Relaxed structures from a DFT study of gaseous SnH2(SiH3); name: dihydrido(silyl)tin

They can include metastable forms and fragments. An ion may have rearranged or come apart. Learned potentials proposed many of the starting structures.

The neutral form of SnH2(SiH3) (5 H, 1 Si and 1 Sn atoms, doublet), relaxed in ωB97X-D3(BJ):
7
pbc="F F F"
Sn -1.331 0.002 0.683
H -2.074 1.518 0.399
H -1.066 -0.135 2.368
Si 0.801 -0.293 -0.655
H 0.484 -0.192 -2.101
H 1.367 -1.635 -0.378
H 1.82 0.735 -0.317

The cation of SnH2(SiH3) (5 H, 1 Si and 1 Sn atoms, charge +1, singlet), relaxed in ωB97X-D3(BJ):
7
pbc="F F F"
Sn -1.012 0.311 0.819
H -2.293 1.337 0.415
H -1.137 -0.228 2.417
Si 0.907 -0.305 -0.76
H 0.339 -0.184 -2.113
H 1.297 -1.666 -0.358
H 1.899 0.735 -0.421

The anion of SnH2(SiH3) (5 H, 1 Si and 1 Sn atoms, charge -1, singlet), relaxed in ωB97X-D3(BJ):
7
pbc="F F F"
Sn -1.643 -0.222 0.659
H -1.799 1.533 0.384
H -0.846 -0.014 2.24
Si 0.651 -0.281 -0.569
H 0.535 -0.183 -2.069
H 1.397 -1.579 -0.391
H 1.705 0.747 -0.254
